Relaxed structures: Cmc21 Cs2Se3(110) on F-43m InP(111)B

2 cells of Cs2Se3(110) on 8 of InP(111)B, with [001] along [10-1]; the film is strained by +3.2% and +1.9% in the plane and −1.7% along its normal. The learned potential PET-MAD placed the film on the substrate, for up to three pairs of terminations. DFT then relaxed up to 6 Å on each side of the interface, with the rest of the substrate held and the rest of the film rigid, and the same atoms of each slab alone.

The interface (32 Cs, 56 In, 56 P and 48 Se atoms), relaxed in r2SCAN+rVV10:
192
Lattice="8.3241 0 0 0 14.4177 0 0 0 61.44" pbc="T T F"
In 4.173 2.575 6.699
In 2.248 5.921 6.697
In 6.102 5.916 6.698
In 0.011 9.783 6.699
In 1.94 13.124 6.698
In 6.41 13.13 6.697
P 0.015 0.289 6.814
P 1.844 3.461 6.81
P 6.506 3.456 6.814
P 4.177 7.498 6.814
P 2.344 10.665 6.814
P 6.006 10.67 6.81
P 0.013 7.205 6.882
P 4.175 14.414 6.882
In 0.009 0.018 9.402
In 2.071 3.595 9.399
In 6.266 3.595 9.402
In 4.171 7.227 9.402
In 2.104 10.803 9.402
In 6.234 10.804 9.399
In 4.172 -0.001 9.492
In 0.01 7.208 9.492
P 2.083 1.206 10.29
P 6.259 1.204 10.291
P 0.007 4.796 10.29
P 4.169 4.805 10.271
P 2.097 8.413 10.291
P 6.245 8.415 10.29
P 0.007 12.014 10.271
P 4.169 12.005 10.29
In 2.081 1.202 12.831
In 6.243 1.202 12.831
In 0 4.806 12.831
In 4.162 4.806 12.831
In 2.081 8.41 12.831
In 6.243 8.41 12.831
In 0 12.015 12.831
In 4.162 12.015 12.831
P 0 2.403 13.68
P 4.162 2.403 13.68
P 2.081 6.007 13.68
P 6.243 6.007 13.68
P 0 9.612 13.68
P 4.162 9.612 13.68
P 2.081 13.216 13.68
P 6.243 13.216 13.68
In 0 2.403 16.229
In 4.162 2.403 16.229
In 2.081 6.007 16.229
In 6.243 6.007 16.229
In 0 9.612 16.229
In 4.162 9.612 16.229
In 2.081 13.216 16.229
In 6.243 13.216 16.229
P 0 0 17.078
P 4.162 0 17.078
P 2.081 3.604 17.078
P 6.243 3.604 17.078
P 0 7.209 17.078
P 4.162 7.209 17.078
P 2.081 10.813 17.078
P 6.243 10.813 17.078
In 0 0 19.627
In 4.162 0 19.627
In 2.081 3.604 19.627
In 6.243 3.604 19.627
In 0 7.209 19.627
In 4.162 7.209 19.627
In 2.081 10.813 19.627
In 6.243 10.813 19.627
P 2.081 1.202 20.477
P 6.243 1.202 20.477
P 0 4.806 20.477
P 4.162 4.806 20.477
P 2.081 8.41 20.477
P 6.243 8.41 20.477
P 0 12.015 20.477
P 4.162 12.015 20.477
In 2.081 1.202 23.025
In 6.243 1.202 23.025
In 0 4.806 23.025
In 4.162 4.806 23.025
In 2.081 8.41 23.025
In 6.243 8.41 23.025
In 0 12.015 23.025
In 4.162 12.015 23.025
P 2.079 6.01 23.672
P 2.079 13.219 23.672
P 0.007 2.408 23.927
P 6.24 6.008 23.924
P 0.007 9.617 23.927
P 6.24 13.217 23.924
P 4.158 2.389 23.96
P 4.158 9.598 23.961
In 2.092 6.051 26.118
In 2.092 13.259 26.119
In 8.23 2.575 26.499
In 6.144 5.887 26.512
In 8.229 9.784 26.5
In 6.144 13.096 26.512
In 4.199 2.478 26.574
In 4.199 9.688 26.574
P 0.003 0.015 27.116
P 0.003 7.224 27.117
P 2.107 3.773 27.326
P 2.106 10.981 27.327
P 4.056 7.151 27.378
P 4.056 14.359 27.38
P 6.208 3.617 27.626
P 6.208 10.826 27.626
In 2.774 5.65 29.111
In 2.772 12.858 29.112
Se 0.408 6.849 29.342
Se 0.406 14.057 29.341
Cs 0.151 3.09 30.301
Cs 0.148 10.299 30.301
Se 3.334 4.809 31.527
Se 3.327 12.018 31.53
Cs 6.46 6.491 31.999
Cs 6.452 13.702 31.992
Se 5.803 2.857 32.546
Se 5.8 10.065 32.545
Se 1.465 4.973 32.989
Se 1.457 12.185 32.989
Cs 2.595 1.207 33.17
Cs 2.591 8.419 33.163
Se 7.187 1.984 34.277
Se 7.185 9.195 34.278
Se 5.694 0.456 35.326
Se 5.694 7.665 35.326
Cs 4.4 4.061 35.467
Cs 4.4 11.27 35.467
Cs 0.246 5.565 36.465
Cs 0.246 12.774 36.465
Se 1.526 1.968 36.613
Se 1.526 9.177 36.613
Se 2.889 0.425 37.823
Se 2.889 7.634 37.823
Cs 6.725 1.543 38.564
Cs 6.725 8.752 38.564
Se 5.713 5.234 38.73
Se 5.713 12.442 38.73
Se 1.514 6.932 39.642
Se 1.514 14.141 39.642
Cs 2.555 3.403 39.805
Cs 2.555 10.612 39.805
Se 7.071 4.527 40.559
Se 7.071 11.736 40.559
Se 5.694 2.991 41.757
Se 5.694 10.2 41.757
Cs 4.4 6.596 41.898
Cs 4.4 13.805 41.898
Cs 0.246 0.891 42.896
Cs 0.246 8.1 42.896
Se 1.526 4.503 43.044
Se 1.526 11.711 43.044
Se 2.889 2.96 44.254
Se 2.889 10.169 44.254
Cs 6.725 4.078 44.996
Cs 6.725 11.287 44.996
Se 5.713 0.56 45.161
Se 5.713 7.769 45.161
Se 1.514 2.258 46.074
Se 1.514 9.467 46.074
Cs 2.555 5.938 46.236
Cs 2.555 13.147 46.236
Se 7.071 7.062 46.99
Se 7.071 14.271 46.99
Se 5.694 5.526 48.188
Se 5.694 12.735 48.188
Cs 4.4 1.923 48.33
Cs 4.4 9.131 48.33
Cs 0.246 3.426 49.327
Cs 0.246 10.635 49.327
Se 1.526 7.038 49.475
Se 1.526 14.246 49.475
Se 2.912 5.497 50.678
Se 2.912 12.706 50.678
Se 5.619 3.031 51.516
Cs 6.732 6.548 51.496
Se 5.619 10.24 51.516
Cs 6.732 13.757 51.496
Se 1.575 4.818 52.535
Se 1.575 12.027 52.535
Cs 2.441 1.249 52.706
Cs 2.441 8.457 52.706
Se 6.951 2.35 53.366
Se 6.951 9.559 53.366
Se 5.536 1.036 54.731
Cs 4.596 4.611 54.661
Se 5.536 8.245 54.731
Cs 4.596 11.82 54.661

The strained slab of Cmc21 Cs2Se3(110) alone (32 Cs and 48 Se atoms), relaxed in r2SCAN+rVV10:
80
Lattice="8.3241 0 0 0 14.4177 0 0 0 38.4" pbc="T T F"
Se 1.389 6.494 6.909
Se 1.386 13.704 6.909
Cs 0.435 2.892 6.983
Cs 0.438 10.1 6.981
Se 2.786 5.136 8.241
Se 2.785 12.347 8.24
Cs 6.608 6.247 8.901
Cs 6.603 13.457 8.901
Se 5.726 2.676 9.077
Se 5.728 9.884 9.076
Cs 2.574 0.939 10.119
Se 1.464 4.473 10.098
Cs 2.577 8.146 10.12
Se 1.465 11.681 10.098
Se 7.08 1.988 10.914
Se 7.081 9.197 10.915
Se 5.696 0.46 12.126
Se 5.696 7.669 12.126
Cs 4.402 4.066 12.268
Cs 4.402 11.275 12.268
Cs 0.248 5.569 13.265
Cs 0.248 12.778 13.265
Se 1.529 1.972 13.413
Se 1.529 9.181 13.413
Se 2.891 0.43 14.624
Se 2.891 7.639 14.624
Cs 6.727 1.547 15.365
Cs 6.727 8.756 15.365
Se 5.715 5.238 15.531
Se 5.715 12.447 15.531
Se 1.517 6.936 16.443
Se 1.517 14.145 16.443
Cs 2.557 3.408 16.605
Cs 2.557 10.616 16.605
Se 7.073 4.531 17.359
Se 7.073 11.74 17.359
Se 5.696 2.995 18.558
Se 5.696 10.204 18.558
Cs 4.402 6.601 18.699
Cs 4.402 13.81 18.699
Cs 0.248 0.895 19.697
Cs 0.248 8.104 19.697
Se 1.529 4.507 19.844
Se 1.529 11.716 19.844
Se 2.891 2.965 21.055
Se 2.891 10.174 21.055
Cs 6.727 4.082 21.796
Cs 6.727 11.291 21.796
Se 5.715 0.564 21.962
Se 5.715 7.773 21.962
Se 1.517 2.263 22.874
Se 1.517 9.471 22.874
Cs 2.557 5.942 23.037
Cs 2.557 13.151 23.037
Se 7.073 7.066 23.791
Se 7.073 14.275 23.791
Se 5.696 5.53 24.989
Se 5.696 12.739 24.989
Cs 4.402 1.927 25.13
Cs 4.402 9.136 25.13
Cs 0.248 3.43 26.128
Cs 0.248 10.639 26.128
Se 1.529 7.042 26.276
Se 1.529 14.251 26.276
Se 2.914 5.501 27.479
Se 2.914 12.71 27.479
Se 5.621 3.036 28.316
Cs 6.734 6.553 28.296
Se 5.621 10.244 28.316
Cs 6.734 13.761 28.296
Se 1.577 4.822 29.336
Se 1.577 12.031 29.336
Cs 2.443 1.253 29.507
Cs 2.443 8.462 29.507
Se 6.953 2.354 30.167
Se 6.953 9.563 30.167
Se 5.538 1.04 31.532
Cs 4.599 4.615 31.461
Se 5.538 8.249 31.532
Cs 4.599 11.824 31.461

The interface (32 Cs, 56 In, 56 P and 48 Se atoms), relaxed in r2SCAN+rVV10:
192
Lattice="8.3241 0 0 0 14.4177 0 0 0 64" pbc="T T F"
P 6.245 6.01 7.15
P 2.083 13.219 7.15
In 6.247 3.839 8.718
In 4.372 7.098 8.724
In 8.122 7.091 8.725
In 2.085 11.048 8.718
In 0.21 14.307 8.724
In 3.959 14.3 8.725
P 6.247 1.202 9.307
P 2.085 8.411 9.307
In 2.088 3.614 9.609
In 6.25 10.823 9.609
P 2.087 1.191 9.899
P 4.189 4.822 9.899
P 8.31 4.817 9.898
P 6.249 8.4 9.899
P 0.026 12.03 9.899
P 4.149 12.025 9.898
In 6.242 1.203 12.088
In 2.08 8.412 12.088
In 2.081 1.203 12.424
In 0.002 4.806 12.424
In 4.161 4.806 12.425
In 6.243 8.412 12.424
In 4.164 12.015 12.424
In 8.323 12.015 12.425
P 0 2.403 13.184
P 4.162 2.403 13.184
P 2.081 6.007 13.184
P 6.243 6.007 13.184
P 0 9.612 13.184
P 4.162 9.612 13.184
P 2.081 13.216 13.184
P 6.243 13.216 13.184
In 0 2.403 15.733
In 4.162 2.403 15.733
In 2.081 6.007 15.733
In 6.243 6.007 15.733
In 0 9.612 15.733
In 4.162 9.612 15.733
In 2.081 13.216 15.733
In 6.243 13.216 15.733
P 0 0 16.582
P 4.162 0 16.582
P 2.081 3.604 16.582
P 6.243 3.604 16.582
P 0 7.209 16.582
P 4.162 7.209 16.582
P 2.081 10.813 16.582
P 6.243 10.813 16.582
In 0 0 19.131
In 4.162 0 19.131
In 2.081 3.604 19.131
In 6.243 3.604 19.131
In 0 7.209 19.131
In 4.162 7.209 19.131
In 2.081 10.813 19.131
In 6.243 10.813 19.131
P 2.081 1.202 19.981
P 6.243 1.202 19.981
P 0 4.806 19.981
P 4.162 4.806 19.981
P 2.081 8.41 19.981
P 6.243 8.41 19.981
P 0 12.015 19.981
P 4.162 12.015 19.981
In 2.081 1.202 22.529
In 6.243 1.202 22.529
In 0 4.806 22.529
In 4.162 4.806 22.529
In 2.081 8.41 22.529
In 6.243 8.41 22.529
In 0 12.015 22.529
In 4.162 12.015 22.529
P 0 2.403 23.379
P 4.162 2.403 23.379
P 2.081 6.007 23.379
P 6.243 6.007 23.379
P 0 9.612 23.379
P 4.162 9.612 23.379
P 2.081 13.216 23.379
P 6.243 13.216 23.379
In 4.216 2.431 25.939
In 8.27 2.36 25.948
In 2.089 6.027 25.93
In 6.248 5.999 25.941
In 8.314 9.63 25.93
In 4.168 9.651 25.94
In 2.055 13.212 25.92
In 6.271 13.198 25.941
P 2.045 3.593 26.702
P 4.169 7.228 26.694
P 4.159 14.409 26.698
P 0.007 7.201 26.793
P 2.073 10.823 26.794
P 6.245 10.821 26.832
P 0.007 14.396 26.81
P 6.276 3.646 26.923
In 4.073 0.04 29.225
In 2.388 3.285 29.169
In 4.134 7.249 29.214
In 0.018 7.762 29.278
In 1.936 10.759 29.36
In 6.37 10.783 29.422
In 0.062 14.33 29.395
In 5.83 3.434 29.515
P 6.232 1.046 30.127
P 3.913 4.886 30.311
P 6.183 8.398 30.317
Se 4.128 11.983 30.297
P 2.075 1.139 30.395
P 2.151 8.416 30.373
P 0.009 12.01 30.471
Se 7.028 3.205 32.08
Cs 4.586 0.011 32.884
Cs 4.46 7.089 32.893
Cs 2.29 3.411 33.51
Cs 2.226 10.576 33.484
Se 7.344 5.077 33.634
Se 7.45 12.41 33.795
Se 1.423 14.236 34.46
Se 1.472 7.001 34.567
Se 5.707 5.013 35.342
Cs 6.859 1.655 35.428
Cs 6.848 8.887 35.373
Se 5.732 12.295 35.386
Se 2.815 0.573 36.258
Se 2.903 7.845 36.269
Se 1.508 2.178 37.398
Se 1.508 9.387 37.398
Cs 0.214 5.782 37.539
Cs 0.214 12.99 37.539
Cs 4.384 4.278 38.537
Cs 4.384 11.487 38.537
Se 5.664 0.666 38.685
Se 5.664 7.875 38.685
Se 7.027 2.209 39.896
Se 7.027 9.418 39.896
Cs 2.539 1.091 40.637
Cs 2.539 8.3 40.637
Se 1.527 4.609 40.802
Se 1.527 11.818 40.802
Se 5.652 2.911 41.715
Se 5.652 10.12 41.715
Cs 6.693 6.44 41.877
Cs 6.693 13.649 41.877
Se 2.885 5.316 42.631
Se 2.885 12.525 42.631
Se 1.508 6.852 43.829
Se 1.508 14.061 43.829
Cs 0.214 3.247 43.971
Cs 0.214 10.455 43.971
Cs 4.384 1.743 44.968
Cs 4.384 8.952 44.968
Se 5.664 5.34 45.116
Se 5.664 12.549 45.116
Se 7.027 6.883 46.327
Se 7.027 14.091 46.327
Cs 2.539 5.765 47.068
Cs 2.539 12.974 47.068
Se 1.527 2.074 47.234
Se 1.527 9.283 47.234
Se 5.652 0.376 48.146
Se 5.652 7.585 48.146
Cs 6.693 3.905 48.308
Cs 6.693 11.114 48.308
Se 2.885 2.781 49.062
Se 2.885 9.99 49.062
Se 1.508 4.317 50.261
Se 1.508 11.526 50.261
Cs 0.214 0.712 50.402
Cs 0.214 7.92 50.402
Cs 4.384 6.417 51.4
Cs 4.384 13.626 51.4
Se 5.664 2.805 51.547
Se 5.664 10.014 51.547
Se 7.05 4.346 52.75
Se 7.05 11.555 52.75
Cs 2.546 3.295 53.568
Se 1.433 6.812 53.588
Cs 2.546 10.504 53.568
Se 1.433 14.021 53.588
Se 5.713 5.025 54.608
Se 5.713 12.234 54.608
Cs 6.579 1.385 54.779
Cs 6.579 8.594 54.779
Se 2.765 0.284 55.438
Se 2.765 7.493 55.438
Cs 0.41 5.232 56.733
Cs 0.41 12.441 56.733
Se 1.35 1.598 56.803
Se 1.35 8.807 56.803
